Relaxed surfaces of Bi2Ge2Se5 (P-3m1)

Miller indices refer to the conventional cell with roughly a = 4.0 Å, c = 16.2 Å. A slab's termination, or an adsorbate's site, needn't be the most stable one. Unless it was free, the lattice is the bulk crystal's, which may come from another functional.

A (0001) slab (Bi2Ge2Se5), relaxed in r2SCAN with the first 3 atoms held:
9
Lattice="4.0813 0 0 -2.0406 3.5345 0 0 0 27.966" pbc="T T F"
Ge 2.041 1.178 12.385
Se 0 0 13.983
Ge 0 2.356 15.581
Se 2.041 1.178 7.237
Bi 0 0 8.815
Se 0 2.356 10.825
Se 2.041 1.178 17.141
Bi 0 0 19.151
Se 0 2.356 20.729
